Relaxed structures: Im-3m W(110) on P63/mmc NbSe2(0001)

9 cells of W(110) on 6 of NbSe2(0001), with [3-3-1] along [11-20]; the film is strained by +2.1% and −3.7% in the plane and +0.8% along its normal. The learned potential PET-MAD placed the film on the substrate, for up to three pairs of terminations. DFT then relaxed up to 6 Å on each side of the interface, with the rest of the substrate held and the rest of the film rigid, and the same atoms of each slab alone.

The interface (Nb12Se24W54), relaxed in r2SCAN+rVV10:
90
Lattice="-6.9332 0 0 1.7333 -9.0065 0 0 0 38.4" pbc="T T F"
Se -5.209 -7.005 7.644
Se -1.742 -7.005 7.644
Se -3.475 -4.003 7.644
Se -0.009 -4.003 7.644
Se -5.209 -1 7.644
Se -1.742 -1 7.644
Nb -1.739 -9.005 9.312
Nb 1.728 -9.005 9.312
Nb -3.472 -6.002 9.312
Nb -0.006 -6.002 9.312
Nb -5.206 -3 9.312
Nb -1.739 -3 9.312
Se -5.206 -7 10.961
Se -1.739 -7 10.961
Se -3.472 -3.998 10.961
Se -0.006 -3.998 10.961
Se -5.206 -0.996 10.961
Se -1.739 -0.996 10.961
Se -3.468 -7.955 13.908
Se 0.043 -7.987 13.929
Se -1.765 -5.027 13.941
Se -3.477 -2.017 13.928
Se -5.21 -5.007 13.987
Se 0.039 -1.993 13.957
Nb -1.753 -8.978 15.495
Nb -1.723 -3.026 15.541
Nb -5.121 -8.968 15.583
Nb -3.494 -6.016 15.618
Nb -0.027 -5.992 15.59
Nb -5.194 -3.023 15.625
Se 0.002 -8.044 17.165
Se -0.003 -1.998 17.223
Se -3.425 -1.93 17.187
Se -1.78 -4.939 17.289
Se -3.349 -8.028 17.361
Se -5.277 -5.055 17.404
W -0.128 -5.343 19.579
W -5.094 -3.326 19.567
W 0.422 -8.329 19.663
W -2.073 -7.376 19.691
W -4.555 -6.337 19.658
W -2.59 -4.365 19.701
W -0.673 -2.305 19.67
W -3.198 -1.383 19.679
W -5.734 -0.308 19.672
W 0.167 -6.839 21.849
W -4.84 -4.839 21.823
W -0.396 -3.854 21.832
W -1.761 -8.834 21.875
W -4.277 -7.854 21.866
W -2.329 -5.839 21.857
W -2.912 -2.831 21.872
W -5.416 -1.846 21.853
W -0.995 -0.845 21.885
W 0.454 -8.342 24.111
W -2.051 -7.344 24.107
W -4.551 -6.339 24.1
W -0.119 -5.341 24.098
W -2.626 -4.341 24.103
W -5.13 -3.342 24.1
W -0.699 -2.343 24.109
W -3.206 -1.341 24.115
W -5.709 -0.34 24.108
W -1.76 -8.845 26.357
W -4.263 -7.844 26.357
W 0.166 -6.843 26.357
W -2.337 -5.842 26.357
W -4.841 -4.842 26.357
W -0.411 -3.841 26.357
W -2.915 -2.84 26.357
W -5.419 -1.839 26.357
W -0.989 -0.839 26.357
W 0.456 -8.346 28.599
W -2.047 -7.345 28.599
W -4.551 -6.344 28.599
W -0.122 -5.343 28.599
W -2.625 -4.343 28.599
W -5.129 -3.342 28.599
W -0.699 -2.341 28.599
W -3.203 -1.341 28.599
W -5.707 -0.34 28.599
W -1.761 -8.847 30.772
W -4.265 -7.847 30.772
W 0.165 -6.846 30.772
W -2.339 -5.845 30.772
W -4.842 -4.845 30.772
W -0.413 -3.844 30.772
W -2.917 -2.843 30.772
W -5.42 -1.842 30.772
W -0.991 -0.842 30.772

The strained slab of Im-3m W(110) alone (W54), relaxed in r2SCAN+rVV10:
54
Lattice="-6.9332 0 0 1.7333 -9.0065 0 0 0 25.6" pbc="T T F"
W 0.462 -8.334 7.248
W -2.042 -7.334 7.248
W -4.545 -6.333 7.248
W -0.116 -5.332 7.248
W -2.62 -4.332 7.248
W -5.123 -3.331 7.248
W -0.694 -2.33 7.248
W -3.197 -1.329 7.248
W -5.701 -0.329 7.248
W -1.753 -8.834 9.422
W -4.257 -7.833 9.422
W 0.173 -6.832 9.422
W -2.331 -5.832 9.422
W -4.834 -4.831 9.422
W -0.405 -3.83 9.422
W -2.909 -2.829 9.422
W -5.412 -1.829 9.422
W -0.983 -0.828 9.422
W 0.462 -8.333 11.678
W -2.042 -7.332 11.678
W -4.545 -6.331 11.678
W -0.116 -5.331 11.678
W -2.619 -4.33 11.678
W -5.123 -3.329 11.678
W -0.694 -2.329 11.678
W -3.197 -1.328 11.678
W -5.701 -0.327 11.678
W -1.753 -8.833 13.929
W -4.256 -7.832 13.929
W 0.173 -6.831 13.929
W -2.331 -5.831 13.929
W -4.834 -4.83 13.929
W -0.405 -3.829 13.929
W -2.908 -2.828 13.929
W -5.412 -1.828 13.929
W -0.983 -0.827 13.929
W 0.463 -8.334 16.171
W -2.041 -7.333 16.171
W -4.544 -6.332 16.171
W -0.115 -5.332 16.171
W -2.619 -4.331 16.171
W -5.122 -3.33 16.171
W -0.693 -2.329 16.171
W -3.196 -1.329 16.171
W -5.7 -0.328 16.171
W -1.754 -8.836 18.344
W -4.258 -7.835 18.344
W 0.172 -6.834 18.344
W -2.332 -5.833 18.344
W -4.836 -4.833 18.344
W -0.406 -3.832 18.344
W -2.91 -2.831 18.344
W -5.413 -1.831 18.344
W -0.984 -0.83 18.344
